Relaxed point defects in Ca2Zr7O16 (R-3)

Each is one defect in a periodic cell, named by the atoms that it adds and removes. Nearby atoms may have rearranged, and its site needn't be the most stable one. Unless it was free, the lattice is the bulk crystal's, which may come from another functional.

Ca in place of one O atom (Ca7O47Zr21, charge +3, atomic moments summing to 0.4 μB), loosely relaxed in r2SCAN:
75
Lattice="-3.1839 -1.8382 -8.8384 9.5517 -5.5147 0 0 -11.0294 0" pbc="T T T"
Ca -3.117 -9.066 -8.784
Ca 2.912 -16.202 -8.655
Zr -2.878 -12.973 -8.705
Ca 2.95 -9.501 -8.713
O 4.653 -7.198 -7.875
O 4.062 -14.428 -7.785
O 1.402 -12.82 -7.751
O 4.105 -11.299 -7.782
O -2.236 -11.236 -7.846
O 0.871 -8.975 -7.786
O -1.849 -7.313 -7.81
O -2.186 -3.527 -7.787
O 0.9 -5.787 -7.742
O 3.203 -9.171 -6.455
O 6.371 -14.7 -6.38
O 6.37 -11.006 -6.37
O -0.006 -11.033 -6.317
O 3.17 -5.497 -6.345
O 0.017 -3.677 -6.337
Zr 7.15 -12.83 -5.858
Zr 4.005 -7.339 -5.897
Zr 4.355 -14.878 -5.844
Zr 0.839 -12.86 -5.823
Zr -1.984 -10.815 -5.835
Zr 4.392 -10.803 -5.812
Zr 1.194 -9.404 -5.816
Zr 1.183 -5.316 -5.764
Zr -1.966 -3.948 -5.755
O -0.961 -8.861 -5.271
O 5.513 -5.773 -5.308
O 2.239 -14.411 -5.198
O 4.988 -12.913 -5.246
O 2.362 -11.22 -5.219
O 5.411 -8.861 -5.246
O 1.82 -7.432 -5.231
O -0.85 -5.764 -5.206
O -1.405 -1.915 -5.235
O 4.028 -7.104 -3.653
O 7.665 -16.431 -3.622
O 0.851 -12.63 -3.625
O 7.209 -12.641 -3.647
O 4.597 -10.946 -3.608
O 0.945 -9.489 -3.613
O 7.34 -9.519 -3.598
O 1.357 -5.481 -3.563
O 4.226 -3.947 -3.617
Zr 8.391 -14.425 -3.197
Zr 5.378 -5.586 -3.192
Zr 8.4 -7.614 -3.095
Zr 5.209 -13.073 -3
Zr 2.403 -11.033 -3.046
Zr 5.205 -8.972 -3.043
Zr 1.963 -7.572 -3.008
Zr -0.806 -5.54 -2.977
Zr 1.999 -3.44 -3.017
O 3.195 -12.862 -2.539
O 3.191 -9.173 -2.5
O -0.046 -7.423 -2.375
O 6.416 -7.323 -2.436
O 0.001 -3.682 -2.446
O 6.484 -14.666 -2.278
O 8.817 -6.96 -1.156
Ca 7.263 -5.449 -1.163
O 5.447 -9.459 -1.081
O 2.253 -7.065 -1.073
O 4.958 -5.551 -1.13
O 2.326 -3.913 -1.075
O 5.376 -12.55 -1.045
O 1.963 -11.051 -1.013
O 8.201 -11.039 -1.045
Zr 6.366 -11 -0.007
Ca 3.17 -9.178 -0.031
Zr 3.183 -5.508 -0.016
Ca 0.028 -3.696 -0.018
Ca 3.192 -1.862 -0.007

Ca in place of one O atom (Ca7O47Zr21, charge +1, atomic moments summing to 0.4 μB), loosely relaxed in r2SCAN:
75
Lattice="-3.1839 -1.8382 -8.8384 9.5517 -5.5147 0 0 -11.0294 0" pbc="T T T"
Zr -2.875 -12.97 -8.672
Ca 2.938 -9.505 -8.724
Ca 2.934 -16.19 -8.62
O 4.664 -7.192 -7.857
O 1.359 -12.788 -7.767
O -2.199 -11.27 -7.823
O 4.098 -11.291 -7.793
O 0.868 -8.999 -7.805
O -1.819 -7.296 -7.798
O -2.186 -3.549 -7.776
O 3.975 -14.385 -7.719
O 0.922 -5.787 -7.736
O 6.344 -14.7 -6.638
O 3.201 -9.169 -6.458
O 0.017 -3.678 -6.369
O -0.033 -11.025 -6.279
O 6.37 -11.041 -6.341
O 3.192 -5.487 -6.31
Zr 3.999 -7.336 -5.874
Zr 4.431 -14.884 -5.789
Zr 0.811 -12.856 -5.819
Zr 7.106 -12.915 -5.829
Zr 4.392 -10.8 -5.818
Zr -2.034 -10.72 -5.782
Zr 1.185 -9.413 -5.819
Zr 1.193 -5.295 -5.756
Zr -1.961 -3.969 -5.746
O 4.936 -12.909 -5.256
O 5.421 -8.866 -5.265
O -0.913 -8.811 -5.34
O 5.543 -5.832 -5.335
O 2.212 -14.406 -5.191
O 2.354 -11.231 -5.238
O 1.82 -7.426 -5.247
O -0.837 -5.745 -5.196
O -1.385 -1.94 -5.218
O 4.043 -7.107 -3.672
O 0.857 -12.63 -3.614
O 7.19 -12.532 -3.608
O 4.563 -10.915 -3.638
O 0.957 -9.488 -3.645
O 7.328 -9.511 -3.589
O 1.358 -5.482 -3.571
O 7.796 -16.495 -3.539
O 4.096 -4.003 -3.55
Zr 8.28 -14.439 -3.256
Zr 5.479 -5.466 -3.234
Zr 5.25 -13.16 -3.051
Zr 2.415 -11.03 -3.055
Zr 5.192 -8.937 -3.054
Zr 8.401 -7.623 -3.078
Zr 1.958 -7.573 -3.038
Zr -0.813 -5.553 -2.985
Zr 2.006 -3.432 -3.015
O 3.218 -12.855 -2.552
O 3.18 -9.163 -2.474
O -0.061 -7.439 -2.435
O 6.414 -7.303 -2.449
O 0.003 -3.699 -2.44
O 6.512 -14.671 -2.125
O 5.385 -12.552 -1.057
O 5.445 -9.449 -1.094
O 2.237 -7.037 -1.099
O 8.813 -7.023 -1.102
O 4.978 -5.553 -1.111
Ca 7.278 -5.487 -1.144
O 2.325 -3.893 -1.056
O 1.949 -11.066 -1.023
O 8.205 -11.055 -1.032
Ca 3.206 -12.886 -0.026
Zr 6.35 -11.018 -0.011
Ca 3.152 -9.185 -0.016
Ca 0.096 -7.209 -0.036
Zr 3.201 -5.5 -0.023
Ca 0.036 -3.698 -0.002

Ca in place of one O atom (Ca7O47Zr21, charge -1, atomic moments summing to 0.8 μB), loosely relaxed in r2SCAN:
75
Lattice="-3.1839 -1.8382 -8.8384 9.5517 -5.5147 0 0 -11.0294 0" pbc="T T T"
Ca 6.35 -14.707 -8.819
Ca 0.012 -11.054 -8.835
Ca 0.007 -3.689 -8.804
O 4.169 -11.252 -7.874
O 0.975 -8.967 -7.89
O 4.457 -7.362 -7.908
O 4.119 -14.418 -7.784
O 1.396 -12.887 -7.765
O -2.355 -11.311 -7.756
O 0.919 -5.769 -7.794
O -2.324 -3.43 -7.762
O -1.773 -7.334 -7.745
O 6.371 -14.697 -6.385
O -0.074 -11.083 -6.435
O 6.434 -11.058 -6.395
O 3.174 -5.438 -6.442
O -0.005 -3.676 -6.371
Zr 4.431 -10.888 -5.929
Zr 1.067 -9.414 -5.934
Zr 4.031 -7.264 -5.945
Zr 4.364 -14.911 -5.825
Zr 7.192 -12.863 -5.81
Zr 0.825 -12.836 -5.829
Zr -2.011 -10.826 -5.82
Zr 1.207 -5.313 -5.834
Zr -2.025 -3.894 -5.819
O 2.322 -11.208 -5.331
O 5.364 -8.908 -5.322
O 1.859 -7.439 -5.34
O 2.221 -14.39 -5.228
O 4.989 -12.949 -5.229
O -0.98 -8.885 -5.228
O -0.819 -5.766 -5.222
O 5.519 -5.737 -5.24
O -1.395 -1.912 -5.227
Ca 3.175 -9.187 -4.471
O 7.76 -16.479 -3.621
O 0.857 -12.629 -3.62
O 7.198 -12.604 -3.618
O 4.527 -10.962 -3.577
O 0.972 -9.489 -3.578
O 7.326 -9.498 -3.614
O 4.037 -7.128 -3.582
O 1.391 -5.457 -3.621
O 4.136 -3.99 -3.624
Zr 8.391 -14.491 -3.034
Zr 5.161 -13.063 -3.031
Zr 8.364 -7.562 -3.034
Zr -0.818 -5.524 -3.036
Zr 5.542 -5.543 -3.034
Zr 2.015 -3.465 -3.037
Zr 2.318 -11.089 -2.91
Zr 5.261 -8.984 -2.934
Zr 1.966 -7.483 -2.916
O 6.369 -14.702 -2.5
O -0.046 -7.337 -2.469
O 0.006 -3.684 -2.495
O 3.189 -12.917 -2.437
O 6.413 -7.315 -2.442
O 3.178 -9.184 -2.242
O 8.667 -14.963 -1.081
O 5.459 -12.598 -1.068
O 8.2 -11.045 -1.076
O 8.687 -7.105 -1.092
O 4.978 -5.486 -1.099
O 2.268 -3.95 -1.07
O 5.501 -9.44 -0.983
O 2.182 -7.054 -0.97
O 1.839 -11.102 -0.947
Ca 6.354 -14.701 -0.063
Zr 6.383 -11.031 -0.016
Ca 6.38 -7.36 -0.001
Zr 3.19 -5.505 -0.004
Zr 9.539 -5.527 -0.006
Ca 0.025 -3.674 -0.038

Zr in place of one O atom (Ca6O47Zr22, charge +2), loosely relaxed in r2SCAN:
75
Lattice="-3.1839 -1.8382 -8.8384 9.5517 -5.5147 0 0 -11.0294 0" pbc="T T T"
Ca -3.11 -9.047 -8.776
Ca -0.014 -3.675 -8.833
Zr -2.944 -12.892 -8.747
Ca 2.92 -9.471 -8.688
Ca 2.912 -16.279 -8.643
O 4.453 -7.194 -8.006
O 4.052 -14.427 -7.771
O 1.386 -12.811 -7.761
O 4.094 -11.312 -7.771
O -2.26 -11.197 -7.844
O 0.843 -8.986 -7.771
O -1.81 -7.303 -7.788
O -2.255 -3.515 -7.794
O 0.874 -5.772 -7.722
O 6.362 -14.684 -6.392
O 6.361 -11.032 -6.363
O 3.194 -9.178 -6.432
O 0.005 -3.669 -6.355
O -0.018 -11.042 -6.318
O 3.161 -5.494 -6.325
Zr 3.983 -7.333 -5.903
Zr 4.354 -14.881 -5.837
Zr 0.829 -12.857 -5.83
Zr 7.164 -12.84 -5.837
Zr -2.003 -10.804 -5.814
Zr 4.387 -10.81 -5.809
Zr 1.176 -9.411 -5.81
Zr 1.175 -5.305 -5.763
Zr -1.993 -3.936 -5.807
O -0.97 -8.889 -5.271
O 5.416 -8.86 -5.276
O 5.507 -5.778 -5.346
O 2.229 -14.404 -5.208
O 4.984 -12.919 -5.225
O 2.349 -11.225 -5.21
O 1.812 -7.43 -5.248
O -0.85 -5.758 -5.208
O -1.409 -1.917 -5.247
O 4.031 -7.149 -3.682
O 7.7 -16.461 -3.593
O 4.194 -14.941 -3.591
O 0.848 -12.651 -3.629
O 7.204 -12.629 -3.628
O 4.585 -10.929 -3.613
O 0.978 -9.464 -3.621
O 7.334 -9.529 -3.617
O 1.373 -5.482 -3.578
Zr -1.109 -8.895 -3.16
Zr 5.419 -5.549 -3.162
Zr 8.409 -7.671 -3.122
Zr 5.216 -13.092 -2.99
Zr 2.406 -11.017 -3.026
Zr 5.211 -8.959 -3.046
Zr 2 -7.56 -3.02
Zr -0.805 -5.552 -2.987
Zr 2.029 -3.437 -3.021
O 3.194 -12.838 -2.523
O 3.2 -9.174 -2.463
O 0.024 -3.718 -2.45
O -0.012 -7.405 -2.356
O 6.45 -7.329 -2.415
O 6.514 -14.692 -2.255
Zr 7.373 -5.518 -1.358
O 5.455 -9.461 -1.088
O 2.295 -7.034 -1.091
O 8.806 -7.044 -1.148
O 2.357 -3.913 -1.078
O 5.374 -12.565 -1.04
O 1.945 -11.035 -1.005
O 8.191 -11.041 -1.05
O 5.115 -5.523 -0.97
Zr 6.359 -11.011 -0.012
Ca 3.16 -9.184 -0.014
Zr 3.22 -5.496 -0.013
Ca 0.016 -3.674 -0.013

Zr in place of one O atom (Ca6O47Zr22, charge +4), loosely relaxed in r2SCAN:
75
Lattice="-3.1839 -1.8382 -8.8384 9.5517 -5.5147 0 0 -11.0294 0" pbc="T T T"
Ca -3.113 -9.054 -8.764
Zr 0.002 -7.34 -8.831
Ca -3.153 -5.557 -8.834
Zr -2.796 -12.88 -8.737
Ca 2.864 -9.534 -8.691
Ca 2.898 -16.184 -8.629
O 4.523 -7.143 -8.081
O 4.073 -14.416 -7.782
O 1.41 -12.816 -7.761
O 4.104 -11.298 -7.787
O -2.223 -11.186 -7.841
O 0.835 -8.968 -7.756
O -1.81 -7.316 -7.785
O -2.25 -3.501 -7.808
O 0.892 -5.785 -7.731
O 3.198 -9.152 -6.465
O 6.373 -14.697 -6.361
O 6.373 -11.027 -6.373
O 0.001 -3.677 -6.36
O -0.003 -11.041 -6.315
O 3.173 -5.506 -6.34
Zr 4.352 -14.861 -5.852
Zr 3.962 -7.34 -5.869
Zr 0.85 -12.868 -5.843
Zr 7.167 -12.841 -5.821
Zr -1.969 -10.798 -5.812
Zr 4.393 -10.802 -5.83
Zr 1.175 -9.404 -5.798
Zr 1.171 -5.313 -5.761
Zr -1.986 -3.948 -5.795
O 5.405 -8.854 -5.275
O 5.511 -5.786 -5.325
O -1.409 -1.911 -5.25
O 2.226 -14.422 -5.199
O 4.989 -12.912 -5.233
O 2.365 -11.206 -5.218
O -0.966 -8.898 -5.236
O 1.831 -7.431 -5.215
O -0.854 -5.766 -5.197
O 4.028 -7.116 -3.677
O 7.64 -16.466 -3.579
O 7.207 -12.67 -3.61
O 0.843 -12.64 -3.637
O 4.606 -10.951 -3.612
O 0.949 -9.495 -3.59
O 7.339 -9.512 -3.623
O 1.337 -5.477 -3.555
O 4.219 -3.95 -3.618
Zr 8.394 -7.64 -3.164
Zr 5.341 -5.591 -3.234
Zr 8.414 -14.443 -3.13
Zr 2.422 -11.032 -3.065
Zr 5.217 -8.994 -3.05
Zr 5.208 -13.081 -2.993
Zr 1.954 -7.575 -2.996
Zr -0.808 -5.546 -2.971
Zr 1.987 -3.44 -3.013
O 3.192 -12.862 -2.539
O 3.202 -9.171 -2.52
O 6.437 -7.303 -2.397
O -0.015 -3.666 -2.423
O -0.035 -7.427 -2.337
O 6.476 -14.755 -2.222
O 8.784 -6.856 -1.203
Zr 7.296 -5.517 -1.195
O 5.386 -12.551 -1.057
O 5.445 -9.483 -1.107
O 2.302 -7.052 -1.085
O 5.099 -5.56 -1.067
O 2.342 -3.925 -1.079
O 2.009 -11.032 -1.008
O 8.21 -11.034 -1.04
Zr 6.376 -11.004 -0.018
Ca 3.189 -9.166 -0.03
Ca 3.196 -1.864 -0.008

Zr in place of one O atom (Ca6O47Zr22, charge +6), loosely relaxed in r2SCAN:
75
Lattice="-3.1839 -1.8382 -8.8384 9.5517 -5.5147 0 0 -11.0294 0" pbc="T T T"
Ca 6.28 -14.659 -8.808
Zr -0.057 -7.296 -8.813
Ca -3.158 -5.599 -8.832
Zr -2.892 -12.881 -8.709
Ca 2.953 -9.608 -8.676
Ca 2.896 -16.221 -8.551
O 4.384 -7.346 -8.039
O 0.9 -8.941 -7.853
O 4.062 -14.432 -7.785
O 1.358 -12.931 -7.81
O 4.088 -11.36 -7.812
O -2.278 -11.192 -7.828
O -1.836 -7.372 -7.832
O -2.229 -3.43 -7.775
O 0.844 -5.726 -7.722
O 3.163 -9.224 -6.46
O 6.337 -14.692 -6.37
O -0.035 -11.054 -6.39
O 6.382 -11.025 -6.42
O 3.147 -5.5 -6.306
O -0.052 -3.646 -6.172
Zr 3.924 -7.39 -5.952
Zr 4.324 -14.844 -5.852
Zr 7.157 -12.86 -5.852
Zr 0.857 -12.841 -5.856
Zr 4.376 -10.837 -5.876
Zr 1.144 -9.411 -5.886
Zr -2.025 -10.787 -5.848
Zr -2.055 -3.929 -5.767
Zr 1.141 -5.306 -5.745
O 5.473 -5.811 -5.354
O 4.974 -12.866 -5.298
O -0.946 -8.902 -5.325
O 5.382 -8.889 -5.29
O 1.795 -7.44 -5.265
O 2.272 -14.368 -5.18
O 2.323 -11.247 -5.231
O -0.908 -5.816 -5.148
O -1.521 -1.799 -5.133
O 4 -7.213 -3.75
O 4.359 -14.876 -3.583
O 7.158 -12.892 -3.578
O 0.779 -12.642 -3.616
O 4.559 -10.95 -3.636
O 0.926 -9.487 -3.643
O 7.297 -9.528 -3.585
O 1.386 -5.431 -3.589
O 7.278 -16.076 -3.396
Zr 5.178 -5.664 -3.313
Zr -0.999 -8.877 -3.209
Zr 5.088 -12.897 -3.106
Zr 2.341 -11.023 -3.08
Zr 5.177 -9 -3.054
Zr 8.379 -7.715 -3.127
Zr 1.987 -7.552 -3.054
Zr -0.798 -5.534 -2.979
Zr 1.966 -3.42 -3.009
O 3.13 -12.816 -2.497
O 3.164 -9.201 -2.515
O 0.041 -7.339 -2.411
O 6.373 -7.252 -2.406
O -0.021 -3.697 -2.401
O 8.454 -14.971 -1.18
O 5.503 -12.701 -1.15
O 2.483 -6.945 -1.221
O 8.711 -6.883 -1.213
Zr 7.237 -5.515 -1.239
O 5.242 -5.173 -1.194
O 8.174 -11.081 -1.065
O 5.437 -9.508 -1.123
O 2.312 -3.896 -1.074
O 1.85 -11 -1.048
Zr 6.348 -11.071 -0.056
Ca 3.163 -9.16 -0.071
Ca 3.168 -1.852 -0.021

Zr in place of one O atom (Ca6O47Zr22, charge -2), loosely relaxed in r2SCAN:
75
Lattice="-3.1839 -1.8382 -8.8384 9.5517 -5.5147 0 0 -11.0294 0" pbc="T T T"
Zr 3.195 -12.857 -8.829
Ca 6.373 -11.055 -8.769
Zr -0.001 -7.378 -8.79
Zr 6.36 -7.343 -8.811
Ca 0.018 -10.974 -8.69
Ca 3.221 -5.526 -8.746
O 3.986 -14.491 -7.77
O 1.352 -12.757 -7.799
O -2.21 -11.299 -7.792
O -1.785 -7.217 -7.77
O 1.045 -5.845 -7.796
O -2.315 -3.454 -7.799
O 4.194 -11.415 -7.742
O 0.719 -8.937 -7.689
O 4.545 -7.316 -7.741
O 3.074 -9.322 -6.677
O 6.369 -14.576 -6.594
O 0.079 -3.74 -6.54
O 6.359 -11.056 -6.325
O 0.025 -11.016 -6.271
O 3.221 -5.561 -6.261
Zr -1.982 -10.637 -5.89
Zr -1.91 -3.965 -5.887
Zr 4.35 -14.877 -5.811
Zr 0.841 -12.889 -5.825
Zr 7.151 -12.838 -5.808
Zr 4.315 -10.804 -5.766
Zr 3.777 -7.55 -5.842
Zr 1.235 -5.306 -5.835
Zr 1.233 -9.453 -5.716
O 5.304 -9.003 -5.352
O 1.66 -7.421 -5.261
O -1.161 -2.013 -5.261
O 2.239 -14.4 -5.234
O 5.003 -12.953 -5.178
O 2.357 -11.395 -5.223
O -1.01 -8.841 -5.175
O -0.817 -5.747 -5.217
O 5.565 -5.368 -5.153
Zr 6.361 -7.304 -4.54
O 7.324 -9.349 -3.669
O 4.138 -7.097 -3.654
O 7.657 -16.552 -3.622
O 0.89 -12.677 -3.574
O 7.198 -12.601 -3.599
O 1.386 -5.416 -3.635
O 4.601 -11.012 -3.539
O 0.857 -9.595 -3.546
O 4.105 -3.919 -3.514
Zr 2.066 -7.664 -3.088
Zr 8.361 -14.488 -3.007
Zr 5.159 -13.056 -2.972
Zr 2.391 -10.975 -3.041
Zr 5.026 -9.058 -2.975
Zr -0.782 -5.531 -3.046
Zr 2.026 -3.452 -2.978
Zr 8.493 -7.589 -2.93
Zr 5.506 -5.391 -2.893
O 0.03 -7.363 -2.567
O 3.177 -12.824 -2.482
O 6.393 -14.633 -2.321
O 0.023 -3.748 -2.32
O 3.116 -9.206 -2.105
O 1.703 -11.153 -1.092
O 8.163 -11.145 -1.096
O 5.601 -9.345 -1.052
O 2.239 -6.965 -1.129
O 8.694 -14.932 -1.038
O 5.379 -12.542 -1.03
O 8.49 -7.081 -1
O 5.09 -5.688 -0.972
O 2.37 -3.873 -1.039
Ca 3.177 -12.847 -0.054
Ca 0.035 -7.331 -0.091
Ca 6.383 -7.385 -0.038

Zr in place of one O atom (Ca6O47Zr22, charge -4), loosely relaxed in r2SCAN:
75
Lattice="-3.1839 -1.8382 -8.8384 9.5517 -5.5147 0 0 -11.0294 0" pbc="T T T"
Zr 6.365 -7.368 -8.814
Zr -0.006 -7.348 -8.788
Ca 0.034 -10.969 -8.665
Ca 6.352 -10.998 -8.678
Ca 3.193 -5.545 -8.715
O 4.006 -14.508 -7.806
O 1.398 -12.724 -7.768
O -2.205 -11.325 -7.786
O -1.814 -7.18 -7.794
O -2.336 -3.444 -7.751
O 4.225 -11.421 -7.734
O 0.697 -8.937 -7.67
O 4.529 -7.313 -7.744
O 1.041 -5.887 -7.748
O 3.07 -9.319 -6.68
O 0.103 -3.726 -6.716
O 6.39 -14.596 -6.609
O 6.386 -11.018 -6.251
O 0.045 -11.026 -6.249
O 3.206 -5.544 -6.248
Zr -1.97 -10.696 -5.868
Zr 4.369 -14.882 -5.831
Zr 0.821 -12.944 -5.793
Zr 7.151 -12.845 -5.813
Zr 4.316 -10.798 -5.755
Zr 3.759 -7.539 -5.822
Zr 1.201 -5.241 -5.758
Zr -1.768 -3.978 -5.814
Zr 1.234 -9.451 -5.706
O -1.234 -1.937 -5.371
O 2.309 -14.358 -5.271
O 5.249 -9.002 -5.328
O -0.793 -5.867 -5.277
O 5.006 -12.951 -5.21
O 2.362 -11.39 -5.221
O -1.023 -8.873 -5.173
O 1.662 -7.416 -5.249
O 5.555 -5.373 -5.166
Zr 6.328 -7.311 -4.544
O 7.631 -16.552 -3.609
O 0.864 -12.588 -3.571
O 7.181 -12.634 -3.631
O 7.265 -9.394 -3.645
O 4.126 -7.099 -3.63
O 1.502 -5.486 -3.575
O 4.132 -3.904 -3.559
O 4.6 -11.021 -3.543
O 0.846 -9.581 -3.534
Zr 2.386 -10.967 -3.058
Zr 2.054 -7.665 -3.07
Zr -0.726 -5.42 -3.105
Zr 1.948 -3.466 -3.063
Zr 8.35 -14.462 -3.003
Zr 5.149 -13.064 -2.991
Zr 5.027 -9.053 -2.961
Zr -1.029 -2.152 -2.974
Zr 5.495 -5.38 -2.88
O 3.15 -12.837 -2.553
O 0.012 -7.336 -2.589
O 6.389 -14.619 -2.277
O 3.108 -9.222 -2.085
O 0.064 -3.748 -2.102
O 1.704 -11.182 -1.092
O 8.103 -11.149 -1.148
O 2.218 -6.994 -1.092
O 2.483 -3.907 -1.109
O 8.715 -14.926 -1.04
O 5.331 -12.516 -1.047
O 5.59 -9.331 -1.023
O 8.503 -7.065 -1.029
O 5.093 -5.701 -0.956
Ca 3.149 -12.862 -0.144
Ca 6.411 -7.376 -0.056
Ca 0.012 -7.306 -0.122
Zr 6.381 -11.019 -0.001

Zr in place of one O atom (Ca6O47Zr22, charge +3, atomic moments summing to 0.8 μB), loosely relaxed in r2SCAN:
75
Lattice="-3.1839 -1.8382 -8.8384 9.5517 -5.5147 0 0 -11.0294 0" pbc="T T T"
Ca -3.114 -9.045 -8.769
Ca -0.002 -3.685 -8.837
Zr -2.878 -12.882 -8.741
Ca 2.895 -9.495 -8.686
Ca 2.907 -16.243 -8.637
O 4.472 -7.185 -8.055
O 4.062 -14.424 -7.776
O 1.394 -12.813 -7.763
O 4.097 -11.305 -7.778
O -2.246 -11.191 -7.84
O 0.838 -8.979 -7.761
O -1.815 -7.308 -7.786
O -2.257 -3.506 -7.803
O 0.881 -5.774 -7.725
O 6.369 -14.69 -6.373
O 6.366 -11.028 -6.369
O 3.195 -9.168 -6.444
O 0.002 -3.672 -6.355
O -0.012 -11.042 -6.315
O 3.17 -5.5 -6.332
Zr 3.976 -7.337 -5.893
Zr 4.355 -14.874 -5.842
Zr 0.84 -12.862 -5.837
Zr 7.165 -12.839 -5.83
Zr -1.986 -10.802 -5.813
Zr 4.39 -10.807 -5.819
Zr 1.177 -9.408 -5.803
Zr 1.175 -5.308 -5.762
Zr -1.991 -3.942 -5.804
O -0.969 -8.896 -5.252
O 5.411 -8.857 -5.278
O 5.513 -5.782 -5.331
O 2.23 -14.412 -5.206
O 4.988 -12.914 -5.228
O 2.357 -11.217 -5.212
O 1.824 -7.43 -5.232
O -0.851 -5.764 -5.205
O -1.41 -1.914 -5.249
O 4.033 -7.14 -3.678
O 7.69 -16.468 -3.579
O 4.207 -14.953 -3.602
O 0.847 -12.649 -3.634
O 7.209 -12.648 -3.618
O 4.596 -10.94 -3.612
O 0.966 -9.476 -3.607
O 7.339 -9.522 -3.623
O 1.359 -5.478 -3.567
Zr 5.374 -5.568 -3.19
Zr -1.114 -8.907 -3.147
Zr 8.404 -7.663 -3.147
Zr 5.213 -13.082 -2.991
Zr 2.412 -11.024 -3.045
Zr 5.212 -8.977 -3.047
Zr 1.984 -7.565 -3.007
Zr -0.805 -5.55 -2.982
Zr 2.012 -3.439 -3.017
O 3.193 -12.847 -2.528
O 3.2 -9.176 -2.486
O 6.447 -7.326 -2.406
O 0.006 -3.694 -2.438
O -0.019 -7.413 -2.347
O 6.499 -14.716 -2.243
Zr 7.325 -5.52 -1.313
O 8.795 -6.951 -1.18
O 5.45 -9.469 -1.094
O 2.3 -7.041 -1.086
O 2.348 -3.917 -1.077
O 5.38 -12.562 -1.046
O 1.967 -11.031 -1.006
O 8.197 -11.037 -1.048
O 5.095 -5.538 -1.004
Zr 6.367 -11.009 -0.014
Ca 3.175 -9.176 -0.022
Zr 3.201 -5.497 0.001
Ca 0.018 -3.689 -0.008

Zr in place of one O atom (Ca6O47Zr22, charge +1, atomic moments summing to 0.8 μB), loosely relaxed in r2SCAN:
75
Lattice="-3.1839 -1.8382 -8.8384 9.5517 -5.5147 0 0 -11.0294 0" pbc="T T T"
Ca -3.16 -5.529 -8.831
Zr -2.879 -12.88 -8.713
Ca 2.91 -9.487 -8.703
Ca 2.92 -16.235 -8.599
O 4.481 -7.195 -8.013
O 1.361 -12.784 -7.769
O 4.099 -11.303 -7.787
O -2.222 -11.209 -7.835
O 0.843 -8.996 -7.788
O -1.785 -7.288 -7.779
O -2.256 -3.531 -7.791
O 3.99 -14.391 -7.714
O 0.895 -5.78 -7.718
O 6.354 -14.676 -6.595
O 3.192 -9.177 -6.444
O 0.004 -3.672 -6.388
O 6.364 -11.057 -6.344
O -0.041 -11.033 -6.28
O 3.179 -5.489 -6.301
Zr 3.978 -7.337 -5.897
Zr 4.425 -14.888 -5.787
Zr 0.813 -12.855 -5.83
Zr 7.131 -12.904 -5.808
Zr 4.389 -10.808 -5.821
Zr -2.038 -10.719 -5.761
Zr 1.171 -9.418 -5.813
Zr 1.183 -5.289 -5.754
Zr -1.986 -3.956 -5.799
O 5.527 -5.832 -5.387
O 5.42 -8.861 -5.292
O -0.914 -8.833 -5.317
O 2.202 -14.404 -5.197
O 4.955 -12.917 -5.226
O 2.35 -11.238 -5.228
O 1.823 -7.427 -5.247
O -0.843 -5.743 -5.198
O -1.393 -1.938 -5.231
O 4.049 -7.137 -3.691
O 0.847 -12.646 -3.618
O 7.192 -12.551 -3.586
O 4.565 -10.905 -3.638
O 0.976 -9.48 -3.641
O 7.324 -9.517 -3.611
O 1.361 -5.478 -3.577
O 7.772 -16.517 -3.524
O 4.091 -3.984 -3.547
Zr 8.342 -14.437 -3.192
Zr 5.457 -5.493 -3.228
Zr 5.2 -8.95 -3.051
Zr 8.401 -7.674 -3.123
Zr 5.253 -13.176 -3.025
Zr 2.42 -11.023 -3.05
Zr 1.974 -7.567 -3.038
Zr -0.812 -5.563 -2.987
Zr 2.017 -3.43 -3.015
O 3.216 -12.843 -2.546
O 3.187 -9.164 -2.465
O -0.029 -7.421 -2.407
O 6.446 -7.313 -2.402
O 0.006 -3.712 -2.434
O 6.535 -14.702 -2.096
Zr 7.36 -5.518 -1.315
O 5.447 -9.462 -1.1
O 2.282 -7.014 -1.111
O 8.79 -7.016 -1.128
O 2.344 -3.896 -1.06
O 5.383 -12.566 -1.049
O 8.199 -11.055 -1.036
O 1.962 -11.046 -1.012
O 5.116 -5.529 -0.994
Ca 3.192 -12.872 -0.017
Zr 6.353 -11.029 -0.012
Ca 3.164 -9.18 -0.009
Ca 0.102 -7.201 -0.01
Zr 3.215 -5.49 -0.01
